Relaxed point defects in Sr2HoNbO6 (I4/m)

Each is one defect in a periodic cell, named by the atoms that it adds and removes. Nearby atoms may have rearranged, and its site needn't be the most stable one. Unless it was free, the lattice is the bulk crystal's, which may come from another functional.

O in place of one Sr atom (Ho6Nb6O37Sr11, charge +1, atomic moments summing to 0.9 μB), loosely relaxed in r2SCAN:
60
Lattice="2.8905 -8.6716 -4.1979 8.6716 -2.8905 4.1979 -2.8905 -8.6716 4.1979" pbc="T T T"
Sr 2.849 -11.608 -2.176
O 3.009 -8.922 -1.962
O 2.937 -5.765 -1.016
O 1.272 -15.512 -0.424
O 2.178 -6.617 -0.289
O 3.607 -4.926 -0.17
O 7.625 -12.772 -0.078
O 1.909 -12.713 -0.127
O 1.104 -3.743 -0.13
Nb 2.872 -14.457 -0.026
Ho 0.021 -11.599 0.036
Ho 5.796 -11.596 -0.021
O 6.916 -9.717 -0.038
O 1.112 -9.519 -0.025
Nb 2.98 -8.881 0.007
Nb 8.697 -8.705 0.006
Ho 5.787 -5.873 -0.036
Ho -0.012 -17.213 0.063
O 4.644 -13.451 0.106
O 9.642 -10.423 0.119
O 4.623 -7.765 0.075
O 3.842 -10.532 0.208
O 2.67 -8.427 1.941
O 2.875 -3.058 1.931
O 2.841 -14.453 1.965
O 8.744 -14.265 2.003
O 8.454 -8.523 1.963
Sr 5.829 -14.475 2.122
Sr 2.86 -11.787 2.143
Sr 8.578 -11.615 2.109
Sr 5.863 -8.691 2.118
Sr -0.047 -8.545 2.085
O 0.35 -5.763 2.115
O 5.76 -17.573 2.155
Sr 3.007 -17.214 2.167
O 5.91 -11.648 2.183
O 0.085 -11.352 2.208
O 5.738 -5.847 2.169
Sr 2.905 -5.832 2.352
O 7.358 -16.208 3.928
O 4.663 -15.672 4.024
O 4.723 -9.889 4.025
O 7.51 -4.705 4.086
O 6.836 -13.267 4.242
O 4.069 -12.677 4.192
Nb 5.782 -11.578 4.19
Nb -0.129 -11.352 4.162
O 1.781 -10.766 4.222
O 7.487 -10.454 4.216
Ho 2.838 -8.762 4.166
Ho 8.676 -8.573 4.152
Nb 5.816 -5.749 4.209
O -0.938 -9.668 4.273
O 1.056 -7.504 4.259
O 6.872 -7.468 4.303
O 4.148 -6.916 4.321
Sr 5.688 -14.428 6.185
O 5.672 -11.532 6.193
Sr 5.654 -8.674 6.167
Sr 2.951 -11.563 6.335

O in place of one Ho atom (Ho5Nb6O37Sr12, charge -1), loosely relaxed in r2SCAN:
60
Lattice="2.8905 -8.6716 -4.1979 8.6716 -2.8905 4.1979 -2.8905 -8.6716 4.1979" pbc="T T T"
Sr 2.806 -5.906 -2.103
Sr 2.967 -11.43 -2.039
O 2.786 -8.791 -1.859
O 7.539 -12.849 -0.329
O 1.901 -12.659 -0.193
O 4.611 -13.34 -0.148
Ho 5.804 -11.492 -0.062
O 9.695 -10.889 -0.075
O 4.612 -7.599 -0.13
Nb 2.86 -14.379 0.001
Ho 5.766 -5.752 0.043
Nb 2.863 -8.646 0.057
O 1.814 -6.941 0.07
O 1.114 -3.856 0.086
O 1.262 -15.422 0.226
O 3.984 -10.308 0.242
O 7.16 -9.779 0.243
O 1.201 -9.764 0.271
O 3.984 -4.553 0.434
Sr 2.286 -17.271 1.636
O 8.95 -8.699 1.945
O 8.508 -14.25 2.02
O 2.99 -14.129 2.037
Sr -0.055 -8.492 2.047
O 2.716 -2.463 1.952
Sr 5.689 -14.286 2.062
O 5.801 -11.812 2.121
Sr 2.882 -11.574 2.079
Sr 8.762 -11.642 2.075
Sr 5.692 -8.688 2.067
O 3.02 -8.403 2.096
O 0.166 -12.047 2.213
O -0.037 -5.948 2.183
Sr 2.778 -5.845 2.157
O 5.975 -17.634 2.261
O 6.053 -5.974 2.273
O -0.993 -9.949 3.756
O 7.698 -3.314 3.802
O 7.517 -10.469 3.859
O 4.724 -9.868 4.025
O 7.601 -16.478 4.129
O 4.815 -15.585 4.086
Nb -0.022 -11.569 4.142
Nb 5.825 -11.518 4.145
O 1.726 -10.558 4.072
Ho 8.635 -8.609 4.14
Nb 5.744 -17.191 4.183
Ho 8.633 -14.512 4.238
Nb 5.617 -5.868 4.24
O 6.831 -13.302 4.309
Ho 2.833 -8.71 4.257
O 1.047 -7.437 4.325
O 3.962 -6.8 4.309
O 4.131 -12.599 4.378
O 6.745 -7.496 4.401
O 7.346 -4.558 4.58
O 6.12 -11.302 6.023
Sr 2.758 -11.551 6.2
Sr 5.808 -8.919 6.431
Sr 5.798 -13.861 6.544

O in place of one Nb atom (Ho6Nb5O37Sr12, charge +1), loosely relaxed in r2SCAN:
60
Lattice="2.8905 -8.6716 -4.1979 8.6716 -2.8905 4.1979 -2.8905 -8.6716 4.1979" pbc="T T T"
Sr 2.91 -11.671 -2.125
Sr 5.679 -8.695 -2.061
O 2.618 -8.874 -1.864
Sr 2.85 -6.017 -1.883
O 2.52 -9.056 -0.472
O 4.606 -13.456 -0.319
O 1.36 -9.752 -0.221
O 4.637 -7.404 -0.194
O 3.931 -4.569 -0.18
Ho 5.79 -11.634 -0.072
O 3.999 -10.403 -0.147
O 6.973 -9.722 -0.135
O 1.211 -3.99 -0.097
Nb 2.903 -14.448 0.029
O 1.85 -12.716 -0.023
O 7.674 -12.694 0.033
Nb 8.659 -8.668 0.048
O 9.725 -10.395 0.132
O 1.689 -6.988 0.098
O 1.222 -15.557 0.344
Sr 5.519 -8.688 1.83
Sr 2.995 -5.922 1.91
O 3.021 -2.964 1.941
O 8.577 -14.498 2.019
Sr 5.79 -14.417 2.022
O 3.192 -14.14 1.97
Sr 8.57 -11.535 2.048
O 8.446 -8.721 2.016
Sr 2.872 -11.444 2.053
O 2.869 -8.711 2.105
Sr 0.246 -8.59 2.066
Sr 8.648 -5.812 2.095
O 6.059 -17.346 2.237
O 5.755 -11.593 2.158
O 0.097 -11.203 2.168
O -0.259 -5.899 2.226
O 5.798 -5.741 2.171
Sr 5.756 -2.839 2.167
O 4.805 -15.607 4.125
Ho 2.972 -14.343 4.146
O 4.878 -9.772 4.144
O 4.012 -6.718 4.124
Ho 8.6 -14.546 4.228
O 6.732 -13.326 4.188
Nb 0.027 -11.545 4.155
Nb 5.805 -11.537 4.181
O 7.582 -10.691 4.21
Ho 8.555 -8.708 4.207
O 6.723 -7.529 4.232
Nb 5.773 -5.812 4.189
O 7.512 -4.798 4.213
O 4.003 -12.417 4.281
O 1.741 -10.489 4.258
Ho 2.946 -8.64 4.259
O 1.029 -7.5 4.32
O -1.101 -9.899 4.362
O 7.528 -16.353 4.472
O 5.78 -11.483 6.234
Sr 5.789 -8.698 6.398
Ho 5.779 -11.591 8.342

O in place of one Nb atom (Ho6Nb5O37Sr12, charge +3, atomic moments summing to 1.7 μB), loosely relaxed in r2SCAN:
60
Lattice="2.8905 -8.6716 -4.1979 8.6716 -2.8905 4.1979 -2.8905 -8.6716 4.1979" pbc="T T T"
Sr 2.955 -11.643 -2.233
O 3.012 -8.291 -2.117
O 1.25 -15.496 -0.36
O 1.235 -4.044 -0.26
O 7.556 -12.766 -0.18
O 9.687 -10.352 -0.16
O 6.934 -9.651 -0.16
O 1.888 -12.672 -0.119
O 1.057 -8.022 -0.052
Nb 2.902 -14.403 -0.027
Ho 5.824 -11.512 0.025
O 0.998 -9.371 -0.045
Nb 8.638 -8.668 -0.01
Ho -0.018 -5.827 0.035
Nb 2.884 -2.926 -0.009
O 3.896 -10.121 0.131
O 3.882 -4.679 0.126
O 4.548 -13.285 0.343
O 4.55 -7.846 0.266
O 3.462 -8.762 0.449
Sr 8.735 -11.588 1.844
O 3.114 -8.76 1.864
Sr 2.832 -17.324 2.022
O 2.595 -14.611 1.972
Sr 0.026 -14.36 2.043
O 8.472 -14.441 1.996
O 8.6 -8.899 2.008
O 2.652 -2.94 2.021
Sr 2.836 -11.576 2.097
O 5.876 -17.17 2.161
Sr 5.831 -14.484 2.151
O 0.228 -11.526 2.184
O 6.12 -11.353 2.231
Sr 5.926 -8.713 2.25
O 5.977 -5.746 2.189
O 0.428 -5.615 2.184
Sr -0.094 -8.655 2.253
Sr 2.967 -5.588 2.314
O 4.084 -12.669 3.925
O 4.147 -6.873 4.089
O 4.722 -15.632 4.215
Ho 8.653 -14.467 4.178
Ho 2.898 -14.438 4.169
O 6.877 -13.212 4.245
Nb 5.788 -11.565 4.185
O -1.115 -9.926 4.193
O 4.648 -9.924 4.201
Ho 2.886 -8.657 4.245
O 1.066 -7.446 4.166
Nb 5.806 -5.769 4.189
O 7.469 -16.242 4.324
O 1.671 -10.512 4.284
O 6.942 -7.44 4.278
O 7.409 -4.64 4.463
O 7.253 -10.34 4.698
O 5.495 -11.866 6.198
Sr 2.929 -11.594 6.213
Sr 5.682 -8.619 6.231
Sr 5.759 -14.448 6.266
Ho 5.753 -11.525 8.283

O in place of one Nb atom (Ho6Nb5O37Sr12, charge +2, atomic moments summing to 0.9 μB), loosely relaxed in r2SCAN:
60
Lattice="2.8905 -8.6716 -4.1979 8.6716 -2.8905 4.1979 -2.8905 -8.6716 4.1979" pbc="T T T"
Sr 2.97 -11.592 -2.209
O 2.982 -8.259 -2.157
Sr 5.533 -8.642 -2.123
O 1.275 -15.476 -0.443
O 1.239 -4.048 -0.265
O 7.569 -12.775 -0.181
O 9.657 -10.357 -0.212
O 6.913 -9.627 -0.201
O 1.908 -12.648 -0.126
O 1.096 -8.016 -0.068
Nb 2.894 -14.4 -0.038
Ho 5.853 -11.515 0.045
O 0.98 -9.373 0.009
Nb 8.634 -8.672 -0.023
Ho -0.01 -5.832 0.034
Nb 2.886 -2.924 -0.008
O 3.883 -4.681 0.133
O 3.926 -10.097 0.171
O 4.557 -13.284 0.324
O 4.546 -7.822 0.359
O 3.456 -8.743 0.473
Sr 8.823 -11.594 1.868
O 3.066 -8.759 1.878
O 2.589 -14.611 1.96
O 8.498 -14.462 1.994
O 8.6 -8.915 2.002
O 2.652 -2.944 2.024
Sr 0.012 -14.485 2.071
Sr 2.828 -11.545 2.092
O 5.918 -17.116 2.164
Sr 5.83 -14.457 2.155
O 0.224 -11.495 2.189
O 6.156 -11.367 2.226
O 5.989 -5.723 2.178
O 0.448 -5.592 2.168
Sr 5.926 -8.757 2.269
Sr -0.104 -8.647 2.262
Sr 2.963 -5.604 2.306
O 4.08 -12.676 3.868
O 4.161 -6.887 4.064
Ho 8.654 -20.164 4.166
O 4.729 -15.623 4.217
Ho 8.647 -14.486 4.192
Ho 2.907 -14.431 4.165
O 6.856 -13.254 4.236
Nb 5.788 -11.58 4.217
O -1.119 -9.935 4.175
O 4.618 -9.944 4.16
O 1.056 -7.444 4.174
Nb 5.816 -5.773 4.179
O 1.682 -10.527 4.293
Ho 2.863 -8.656 4.265
O 6.945 -7.446 4.259
O 7.478 -16.272 4.352
O 7.421 -4.655 4.44
O 7.25 -10.329 4.693
O 5.494 -11.866 6.158
Sr 2.944 -11.624 6.205
Sr 5.671 -8.631 6.207
Sr 5.752 -14.435 6.283

O in place of one Nb atom (Ho6Nb5O37Sr12, charge +4, atomic moments summing to 0.8 μB), loosely relaxed in r2SCAN:
60
Lattice="2.8905 -8.6716 -4.1979 8.6716 -2.8905 4.1979 -2.8905 -8.6716 4.1979" pbc="T T T"
Sr 2.948 -11.6 -2.199
O 2.462 -8.047 -2.144
O 1.379 -15.589 -0.443
O 1.163 -3.854 -0.231
O 1.781 -12.757 -0.101
O 7.545 -12.807 -0.148
O 7.052 -9.763 -0.132
Nb 2.931 -14.425 -0.038
Ho 5.803 -11.514 0.048
O 9.826 -10.292 -0.035
O 3.794 -10.146 -0.045
O 0.772 -9.342 0.022
O 0.454 -7.983 0.033
Ho 5.707 -5.782 -0.028
Ho 0.081 -5.654 0.032
Nb 2.911 -2.924 0.042
O 3.763 -4.751 0.065
O 4.587 -7.96 0.184
O 4.49 -13.226 0.376
O 3.444 -8.798 0.383
Sr 8.674 -11.579 1.834
O 3.186 -8.878 1.842
Sr 0.063 -14.29 1.929
O 2.59 -14.629 1.959
Sr 5.838 -14.578 2.044
O 8.558 -14.386 1.984
Sr 2.792 -11.605 1.985
O 8.59 -8.715 2.016
O 2.743 -3.022 2.046
Sr 3.067 -17.293 2.064
O 5.9 -17.311 2.154
O 0.159 -11.448 2.206
O 6.025 -11.314 2.241
O 5.955 -5.802 2.168
O 0.477 -5.568 2.183
Sr 5.961 -8.699 2.266
Sr 0.037 -8.714 2.438
Sr 3.003 -5.605 2.368
O 3.945 -12.591 3.949
O 4.626 -15.698 4.065
O 6.699 -13.328 4.122
Ho -2.836 -8.663 4.122
O 4.203 -6.913 4.11
Nb 5.782 -17.308 4.217
Ho 8.619 -14.358 4.172
Nb 5.641 -11.704 4.159
Ho 3.028 -8.738 4.233
O 1.252 -7.386 4.205
Nb 5.84 -5.775 4.192
O 7.433 -16.164 4.26
O 1.725 -10.533 4.256
O 4.941 -9.841 4.308
O 6.956 -7.475 4.334
O 7.472 -4.678 4.335
O -1.023 -9.864 4.418
O 7.621 -10.57 4.569
Sr 5.708 -14.452 6.23
O 5.603 -11.83 6.154
Sr 2.936 -11.526 6.35
Sr 5.731 -8.556 6.343

Sr in place of one O atom (Ho6Nb6O35Sr13, charge +4), loosely relaxed in r2SCAN:
60
Lattice="2.8905 -8.6716 -4.1979 8.6716 -2.8905 4.1979 -2.8905 -8.6716 4.1979" pbc="T T T"
O 3.064 -8.335 -2.165
Sr 2.895 -11.619 -1.963
Sr 5.731 -8.689 -2.03
Sr 2.638 -5.538 -1.554
O 1.284 -9.781 -0.358
O 4.923 -13.52 -0.09
O 7.822 -12.66 -0.055
Nb 2.89 -8.659 -0.059
Sr 0.575 -15.132 0.009
Nb 3.276 -14.327 0.02
Ho 0.077 -11.574 0.017
Ho 5.894 -11.515 0.027
O 4.004 -10.331 -0.031
O 9.845 -10.349 -0.007
O 1.963 -12.819 0.131
O 7.04 -9.688 0.108
O 4.536 -7.544 0.095
O 1.732 -7.022 0.146
O 4.05 -4.478 0.092
O 1.3 -4.058 0.108
O 2.679 -14.683 1.858
O 2.745 -8.777 1.928
Sr -0.068 -8.75 1.943
Sr 3.133 -5.834 1.945
O 8.568 -14.563 1.974
O 8.782 -8.585 2.034
O 2.886 -2.723 2.042
Sr 8.638 -11.402 2.116
Sr 5.728 -8.673 2.061
Sr 8.686 -5.989 2.072
O 5.776 -5.78 2.147
O 5.785 -17.357 2.165
Sr 6.029 -14.395 2.243
O 5.861 -11.753 2.224
O -0.002 -11.582 2.232
Sr 2.945 -11.4 2.227
O -0.442 -5.85 2.403
O 4.588 -9.927 3.986
O 6.711 -7.573 4.029
O 4.858 -15.605 4.139
Ho 2.952 -14.447 4.13
O 7.457 -10.504 4.117
Ho 2.724 -8.612 4.114
O 0.784 -7.546 4.091
Nb 5.741 -5.781 4.137
Nb 5.812 -17.349 4.187
O 7.647 -16.379 4.169
Nb 5.786 -11.56 4.229
O 1.684 -10.482 4.207
O -1.077 -9.774 4.155
O 4.062 -6.859 4.171
Ho 8.443 -3.328 4.168
O 4.12 -12.616 4.262
Nb -0.017 -11.457 4.252
Ho 8.547 -8.654 4.33
O 7.627 -5.145 4.277
O 6.887 -13.231 4.421
Sr 5.412 -8.509 5.777
Sr 2.833 -11.503 6.168
O 5.848 -11.187 6.304

Sr in place of one O atom (Ho6Nb6O35Sr13, charge +3, atomic moments summing to 0.9 μB), loosely relaxed in r2SCAN:
60
Lattice="2.8905 -8.6716 -4.1979 8.6716 -2.8905 4.1979 -2.8905 -8.6716 4.1979" pbc="T T T"
Sr 5.732 -8.653 -2.058
O 3.072 -8.304 -2.149
Sr 2.858 -11.662 -1.94
Sr 2.63 -5.538 -1.561
O 1.281 -9.785 -0.395
O 5.048 -13.527 -0.118
O 7.854 -12.636 -0.056
Nb 2.89 -8.676 -0.059
Sr 0.692 -15.108 0.009
Nb 3.358 -14.262 0.019
Ho 0.069 -11.576 0.018
Ho 5.902 -11.502 0.015
O 3.997 -10.353 -0.031
O 9.856 -10.337 0.004
O 1.901 -12.793 0.148
O 7.048 -9.674 0.131
O 4.534 -7.561 0.135
O 1.728 -7.035 0.138
O 4.038 -4.483 0.09
O 1.297 -4.063 0.143
O 2.633 -14.688 1.893
O 2.721 -8.809 1.918
Sr 3.139 -5.85 1.932
O 8.538 -14.567 1.965
Sr -0.078 -8.711 1.981
O 8.788 -8.579 2.038
O 2.919 -2.7 2.041
Sr 8.632 -11.391 2.114
Sr 5.729 -8.67 2.082
Sr 8.676 -5.983 2.073
O 5.788 -5.763 2.148
O 5.78 -17.369 2.166
Sr 6.018 -14.394 2.229
O 5.843 -11.746 2.214
O -0.063 -11.57 2.237
Sr 2.923 -11.445 2.207
O -0.474 -5.862 2.374
O 4.589 -9.934 3.988
O 6.725 -7.562 4.034
O 4.862 -15.601 4.131
Ho 2.934 -14.457 4.101
O 7.451 -10.508 4.109
Ho 2.691 -8.61 4.11
O 0.781 -7.588 4.111
O 4.079 -6.883 4.145
Nb 5.739 -5.776 4.135
Nb 5.829 -17.342 4.192
O 7.66 -16.395 4.163
Nb 5.778 -11.563 4.221
O 1.689 -10.507 4.183
O -1.082 -9.776 4.164
Ho 8.456 -3.297 4.193
O 4.112 -12.63 4.257
Nb -0.024 -11.457 4.255
O 7.628 -5.124 4.289
O 6.865 -13.236 4.407
Ho 8.545 -8.659 4.358
Sr 5.412 -8.521 5.78
Sr 2.844 -11.497 6.155
O 5.831 -11.217 6.301

Ho in place of one O atom (Ho7Nb6O35Sr12, charge +1, atomic moments summing to 1.8 μB), loosely relaxed in r2SCAN:
60
Lattice="2.8905 -8.6716 -4.1979 8.6716 -2.8905 4.1979 -2.8905 -8.6716 4.1979" pbc="T T T"
Sr 5.766 -8.78 -2.107
Sr 2.772 -5.67 -1.978
Ho 1.871 -10.408 -1.595
O 3.806 -10.385 -0.54
O 1.815 -12.654 -0.421
O 4.582 -13.419 -0.297
O 1.301 -4.064 -0.284
O 7.547 -12.734 -0.205
O 9.664 -10.364 -0.077
O 4.753 -7.603 -0.112
Nb 2.848 -14.471 0.028
Ho 5.667 -11.497 -0.047
Nb 2.949 -8.417 0.089
O 3.986 -4.615 0.126
O 6.907 -9.723 0.155
O 1.937 -6.824 0.233
O 1.152 -15.399 0.312
O 1.186 -9.765 0.332
Sr 8.259 -11.294 1.772
O 3.041 -14.062 1.939
Sr 2.807 -11.43 1.933
Sr 0.626 -3.743 1.923
O 2.959 -2.87 1.924
Sr 5.759 -14.316 2.03
O 3.315 -8.854 2.036
O 8.614 -8.619 1.954
Sr -0.128 -8.623 2.071
O 5.516 -17.522 2.168
O 8.421 -13.923 2.16
O 0.268 -11.831 2.152
O 5.638 -11.697 2.175
Sr 5.809 -8.525 2.181
O -0.187 -6.057 2.167
O 5.915 -5.874 2.201
Sr 3.318 -5.746 2.242
Sr 8.482 -5.789 2.265
O 7.486 -10.594 3.975
Nb 5.742 -17.291 4.115
O 7.488 -16.371 4.085
O 4.824 -15.552 4.064
Nb 0.098 -11.561 4.092
O 1.735 -10.505 4.051
O -1.052 -9.912 4.095
Ho 8.629 -8.806 4.121
Ho 8.67 -20.124 4.196
Ho 2.961 -14.385 4.164
Nb 5.702 -11.522 4.232
Ho 2.91 -8.653 4.188
O 0.989 -7.471 4.237
Ho 8.442 -14.46 4.305
O 4.008 -12.462 4.336
O 4.825 -9.766 4.304
Nb 5.805 -5.722 4.328
O 6.934 -7.397 4.387
O 4.111 -6.864 4.385
O 6.687 -13.255 4.543
O 7.62 -4.64 4.533
Sr 2.794 -11.471 6.267
O 5.914 -11.302 6.262
Sr 5.868 -8.672 6.339

Ho in place of one O atom (Ho7Nb6O35Sr12, charge +3), loosely relaxed in r2SCAN:
60
Lattice="2.8905 -8.6716 -4.1979 8.6716 -2.8905 4.1979 -2.8905 -8.6716 4.1979" pbc="T T T"
Sr 2.897 -5.686 -1.962
Ho 1.851 -10.459 -1.482
O 4.563 -7.485 -0.572
O 3.815 -10.336 -0.515
O 1.807 -12.604 -0.439
O 4.56 -13.376 -0.283
O 1.343 -4.101 -0.302
O 7.57 -12.76 -0.211
Ho 5.668 -11.47 -0.052
Nb 2.851 -14.455 0.01
O 9.63 -10.394 -0.02
O 6.883 -9.691 0.13
Nb 3.03 -8.378 0.097
O 1.173 -15.461 0.25
O 4.022 -4.589 0.168
O 1.16 -9.704 0.318
O 1.971 -6.831 0.262
Sr 8.265 -11.333 1.819
O 2.972 -14.033 1.926
Sr 0.633 -3.702 1.874
O 2.962 -2.876 1.932
Sr 2.974 -17.492 1.988
Sr 5.702 -14.312 2.024
Sr 2.826 -11.437 1.961
O 3.341 -8.855 1.988
O 8.519 -8.624 1.977
O 8.422 -14.038 2.123
Sr -0.163 -8.627 2.092
O 5.6 -17.496 2.168
O 0.304 -11.818 2.159
O 5.674 -11.676 2.178
O -0.172 -6.027 2.168
Sr 8.537 -5.876 2.222
Sr 3.244 -5.674 2.245
Sr 5.892 -8.642 2.295
O 5.911 -5.888 2.267
O 7.449 -10.569 4.013
Nb 5.741 -17.313 4.14
O 4.806 -15.56 4.068
Ho 2.969 -14.382 4.136
Nb 0.107 -11.564 4.092
O 1.705 -10.439 4.072
O -1.106 -9.949 4.131
Ho 8.675 -8.821 4.131
Ho 8.638 -20.156 4.194
O 7.492 -16.403 4.207
Nb 5.69 -11.538 4.24
Ho 2.933 -8.647 4.181
O 1.056 -7.412 4.246
Ho 8.401 -14.494 4.331
O 3.984 -12.473 4.251
O 4.82 -9.764 4.314
Nb 5.797 -5.727 4.299
O 6.962 -7.358 4.385
O 4.175 -6.815 4.382
O 6.689 -13.243 4.55
O 7.538 -4.689 4.655
Sr 2.827 -11.455 6.24
O 5.793 -11.357 6.285
Sr 5.863 -8.66 6.364

Ho in place of one O atom (Ho7Nb6O35Sr12, charge +5), loosely relaxed in r2SCAN:
60
Lattice="2.8905 -8.6716 -4.1979 8.6716 -2.8905 4.1979 -2.8905 -8.6716 4.1979" pbc="T T T"
Sr 5.694 -8.825 -2.171
O 2.576 -8.443 -2.05
Sr 2.836 -5.736 -2.045
Ho 1.834 -10.51 -1.693
O 1.783 -12.58 -0.571
O 3.757 -10.315 -0.439
O 1.289 -4.006 -0.361
O 4.54 -13.332 -0.191
O 7.564 -12.677 -0.196
Ho 5.705 -11.44 -0.08
O 4.682 -7.642 -0.144
O 1.116 -15.417 -0.005
Nb 2.821 -14.473 -0.013
O 6.969 -9.662 0.087
O 1.126 -9.619 0.068
Nb 2.952 -8.444 0.084
O 1.946 -6.834 0.123
O 3.95 -4.552 0.219
O 2.699 -14.071 1.902
Sr 2.842 -11.472 1.912
O 8.77 -8.895 1.86
Sr 0.718 -3.746 1.928
O 2.911 -2.717 1.88
Sr 5.692 -14.154 1.974
Sr 8.211 -11.365 2.017
Sr -0.005 -8.609 2.015
O 3.085 -8.575 2.014
O 8.415 -14.022 2.058
O 0.314 -11.78 2.092
O 5.713 -11.574 2.145
O 0.042 -6.033 2.133
Sr 5.756 -8.596 2.203
Sr 3.085 -5.838 2.213
O 5.842 -5.806 2.207
O 5.854 -17.736 2.296
Sr 8.514 -5.601 2.258
O 4.804 -15.463 4.037
Nb 0.077 -11.557 4.021
O 1.683 -10.426 4.004
O -1.126 -9.876 3.971
Nb 5.644 -17.12 4.128
Ho 2.855 -14.359 4.098
O 3.973 -12.512 4.061
Ho 8.651 -8.739 4.066
O 7.509 -16.507 4.154
Nb 5.636 -11.5 4.243
O 7.388 -10.484 4.15
O 4.769 -9.729 4.161
Ho -2.821 -8.64 4.162
Nb 5.725 -5.7 4.205
Ho 8.411 -14.539 4.256
Ho 2.891 -8.658 4.29
O 6.932 -7.318 4.283
O 1.032 -7.389 4.429
O 4.111 -6.788 4.354
O 6.732 -13.171 4.477
O 7.462 -4.634 4.463
Sr 2.709 -11.617 6.087
Sr 5.867 -8.632 6.233
O 5.388 -11.416 6.252

Ho in place of one O atom (Ho7Nb6O35Sr12, charge +2, atomic moments summing to 0.9 μB), loosely relaxed in r2SCAN:
60
Lattice="2.8905 -8.6716 -4.1979 8.6716 -2.8905 4.1979 -2.8905 -8.6716 4.1979" pbc="T T T"
Sr 2.885 -5.688 -1.946
Ho 1.816 -10.472 -1.517
O 4.545 -7.497 -0.589
O 3.805 -10.354 -0.538
O 1.803 -12.607 -0.445
O 4.561 -13.372 -0.285
O 1.337 -4.089 -0.303
O 7.57 -12.734 -0.203
Nb 2.853 -14.456 0.013
Ho 5.673 -11.464 -0.048
O 9.634 -10.382 -0.026
O 6.87 -9.672 0.146
Nb 3.012 -8.402 0.093
O 4.017 -4.596 0.148
O 1.175 -15.44 0.284
O 1.158 -9.708 0.32
O 1.968 -6.839 0.292
Sr 8.257 -11.311 1.81
O 3.002 -14.039 1.921
Sr 0.644 -3.707 1.886
O 2.969 -2.868 1.929
Sr 2.971 -17.492 1.984
Sr 5.73 -14.329 1.987
Sr 2.828 -11.458 1.954
O 3.338 -8.931 1.969
O 8.537 -8.619 1.977
Sr -0.163 -8.616 2.081
O 5.584 -17.513 2.165
O 8.379 -13.992 2.173
O 0.326 -11.837 2.158
O 5.675 -11.692 2.18
O -0.19 -6.034 2.17
O 5.894 -5.949 2.186
Sr 5.875 -8.588 2.325
Sr 8.455 -5.838 2.288
Sr 3.318 -5.657 2.279
O 4.825 -15.553 4.04
O 7.452 -10.568 4.005
Nb 5.74 -17.3 4.138
Nb 0.115 -11.564 4.087
O 1.72 -10.462 4.076
O -1.069 -9.927 4.103
Ho 8.672 -8.816 4.138
Ho 8.65 -20.141 4.196
O 7.495 -16.402 4.187
Ho 2.967 -14.403 4.156
Nb 5.69 -11.542 4.24
Ho 2.936 -8.645 4.172
O 1.039 -7.427 4.228
Ho 8.388 -14.478 4.343
O 3.988 -12.479 4.261
O 4.815 -9.775 4.313
O 4.131 -6.859 4.335
Nb 5.81 -5.718 4.339
O 6.966 -7.375 4.402
O 6.682 -13.234 4.611
O 7.624 -4.649 4.621
Sr 2.836 -11.467 6.254
O 5.803 -11.314 6.285
Sr 5.856 -8.652 6.354

Ho in place of one O atom (Ho7Nb6O35Sr12, charge +4, atomic moments summing to 0.9 μB), loosely relaxed in r2SCAN:
60
Lattice="2.8905 -8.6716 -4.1979 8.6716 -2.8905 4.1979 -2.8905 -8.6716 4.1979" pbc="T T T"
Sr 5.69 -8.81 -2.151
O 2.587 -8.378 -2.12
Sr 2.823 -5.759 -2.042
Ho 1.891 -10.423 -1.641
O 1.806 -12.587 -0.539
O 3.806 -10.351 -0.441
O 1.265 -3.996 -0.359
O 4.558 -13.35 -0.204
O 7.61 -12.646 -0.176
Ho 5.722 -11.455 -0.084
O 4.732 -7.648 -0.114
O 1.117 -15.42 -0.047
Nb 2.808 -14.444 -0.016
Nb 2.929 -8.448 0.05
O 1.078 -9.683 0.144
O 6.982 -9.672 0.092
O 1.875 -6.845 0.123
O 3.929 -4.568 0.225
O 2.696 -14.08 1.902
Sr 2.837 -11.431 1.897
O 8.791 -8.906 1.852
Sr 0.71 -3.714 1.929
O 2.921 -2.715 1.877
Sr 5.688 -14.159 1.981
Sr 8.205 -11.366 2.032
Sr 0.051 -8.556 2.04
O 8.45 -14.011 2.066
O 0.317 -11.83 2.098
O 5.712 -11.577 2.143
O 3.095 -8.548 2.074
O 0.022 -5.998 2.121
Sr 5.703 -8.587 2.171
Sr 3.068 -5.917 2.184
O 5.846 -5.761 2.215
Sr 8.503 -5.604 2.25
O 5.85 -17.739 2.297
O -1.104 -9.873 3.949
O 4.799 -15.467 4.043
O 3.956 -12.507 4.04
Nb 0.077 -11.564 4.013
O 1.683 -10.436 4.009
Nb 5.649 -17.121 4.126
O 7.511 -16.497 4.14
Ho 2.836 -14.378 4.103
Ho -2.809 -8.654 4.142
Ho 8.633 -8.734 4.06
Nb 5.625 -11.507 4.242
O 7.381 -10.498 4.167
O 4.77 -9.733 4.174
O 6.899 -7.34 4.24
Nb 5.74 -5.689 4.223
Ho 8.423 -14.511 4.26
Ho 2.889 -8.648 4.265
O 1.026 -7.383 4.41
O 4.121 -6.771 4.397
O 6.699 -13.197 4.452
O 7.512 -4.68 4.484
Sr 2.698 -11.625 6.076
O 5.355 -11.45 6.245
Sr 5.854 -8.625 6.22
